Relaxed surfaces of CuGaHg2S4 (I-42m)

Miller indices refer to the conventional cell with roughly a = 5.6 Å, c = 11.1 Å. A slab's termination, or an adsorbate's site, needn't be the most stable one. Unless it was free, the lattice is the bulk crystal's, which may come from another functional.

A (102) slab (9 Cu, 9 Ga, 18 Hg and 36 S atoms), relaxed in r2SCAN+rVV10 with the first 24 atoms held:
72
Lattice="5.5095 0 0 0 15.8949 0 0 0 30.3142" pbc="T T F"
S 1.376 4.056 13.026
S 1.379 12.001 13.028
Cu 2.755 2.218 13.172
Hg 2.755 6.192 13.172
Ga 2.755 10.166 13.172
Hg 2.755 14.139 13.172
S 1.376 0.381 13.317
S 1.379 8.33 13.316
S 4.133 2.144 15.013
S 4.131 10.093 15.011
Ga 0 0.309 15.157
Hg 0 4.282 15.157
Cu 0 8.256 15.157
Hg 0 12.23 15.157
S 4.131 6.419 15.303
S 4.133 14.368 15.301
S 1.376 0.236 16.997
S 1.379 8.182 16.999
Hg 2.755 2.373 17.142
Ga 2.755 6.346 17.142
Hg 2.755 10.32 17.142
Cu 2.755 14.294 17.142
S 1.379 4.511 17.286
S 1.376 12.456 17.288
S 4.231 1.854 6.831
S 4.274 9.806 7.038
S 3.954 6.214 7.144
S 3.839 14.138 7.234
Hg 5.06 4.015 7.531
Cu 5.081 0.035 7.746
Hg 5.085 12.106 7.697
Ga 5.173 7.912 7.793
Hg 2.826 2.022 8.871
Cu 2.804 5.953 9.135
Hg 2.678 10.048 9.058
S 1.322 15.867 9.138
S 1.415 7.838 9.152
Ga 2.72 14.069 9.205
S 1.389 4.159 9.316
S 1.395 12.167 9.41
S 4.143 5.943 11.024
S 4.127 13.937 11.038
Ga 0.029 4.09 11.173
Cu 5.466 12.075 11.211
Hg 5.406 0.254 11.256
S 4.043 2.353 11.253
Hg 5.404 8.104 11.301
S 4.077 10.245 11.284
S 4.077 6.267 19.03
Hg 5.404 8.408 19.013
Hg 5.406 0.363 19.058
Cu 5.466 4.437 19.103
Ga 0.029 12.422 19.142
S 4.043 14.159 19.062
S 4.127 2.575 19.276
S 4.143 10.569 19.29
S 1.395 4.345 20.904
S 1.389 12.353 20.998
Ga 2.72 2.443 21.11
S 1.322 0.645 21.176
S 1.415 8.674 21.162
Cu 2.804 10.559 21.179
Hg 2.678 6.464 21.256
Hg 2.826 14.49 21.443
Ga 5.173 8.601 22.521
Cu 5.081 0.582 22.568
Hg 5.085 4.406 22.617
Hg 5.06 12.497 22.783
S 3.839 2.374 23.08
S 3.954 10.298 23.17
S 4.274 6.706 23.276
S 4.231 14.658 23.483
